Relaxed crystal structures

CsTlF3 (Fm-3m), relaxed in r2SCAN+rVV10:
{"group": "Fm-3m", "cell": {"a": 9.493}, "sites": [["Cs", "8c", 0.25, 0.25, 0.25], ["Tl", "4a", 0, 0, 0], ["Tl", "4b", 0.5, 0.5, 0.5], ["F", "24e", 0.2282, 0, 0]]}

CsCuF4 (I4/mcm), relaxed in r2SCAN+rVV10:
{"group": "I4/mcm", "cell": {"a": 5.977, "c": 12.474}, "sites": [["Cs", "4a", 0, 0, 0.25], ["Cu", "4d", 0, 0.5, 0], ["F", "16l", 0.147, 0.647, 0.0986]]}

CsAgF4 (I4/mcm), relaxed in r2SCAN+rVV10:
{"group": "I4/mcm", "cell": {"a": 5.977, "c": 13.098}, "sites": [["Cs", "4a", 0, 0, 0.25], ["Ag", "4d", 0, 0.5, 0], ["F", "16l", 0.1625, 0.6625, 0.1022]]}

CsAuF6 (R-3), relaxed in r2SCAN+rVV10:
{"group": "R-3", "cell": {"a": 7.718, "c": 7.814}, "sites": [["Cs", "3b", 0, 0, 0.5], ["Au", "3a", 0, 0, 0], ["F", "18f", 0.1745, 0.2187, 0.1434]]}

CsAgF6 (R-3), relaxed in r2SCAN+rVV10:
{"group": "R-3", "cell": {"a": 7.682, "c": 7.785}, "sites": [["Cs", "3b", 0, 0, 0.5], ["Ag", "3a", 0, 0, 0], ["F", "18f", 0.173, 0.2185, 0.1421]]}

CsCuF6 (R-3), relaxed in r2SCAN+rVV10:
{"group": "R-3", "cell": {"a": 7.49, "c": 7.679}, "sites": [["Cs", "3b", 0, 0, 0.5], ["Cu", "3a", 0, 0, 0], ["F", "18f", 0.1651, 0.2097, 0.1329]]}

Cs2NiF6 (Fm-3m), relaxed in r2SCAN+rVV10:
{"group": "Fm-3m", "cell": {"a": 8.773}, "sites": [["Cs", "8c", 0.25, 0.25, 0.25], ["Ni", "4a", 0, 0, 0], ["F", "24e", 0.2029, 0, 0]]}

Cs2PdF4 (P4/mmm), relaxed in r2SCAN+rVV10:
{"group": "P4/mmm", "cell": {"a": 6.482, "c": 3.944}, "sites": [["Cs", "2e", 0, 0.5, 0.5], ["Pd", "1a", 0, 0, 0], ["F", "4j", 0.2149, 0.2149, 0]]}

CsNiF5 (Immm), relaxed in r2SCAN+rVV10:
{"group": "Immm", "cell": {"a": 3.763, "b": 6.844, "c": 8.335}, "sites": [["Cs", "2c", 0.5, 0.5, 0], ["Ni", "2a", 0, 0, 0], ["F", "2b", 0, 0.5, 0.5], ["F", "8l", 0, 0.1825, 0.1478]]}
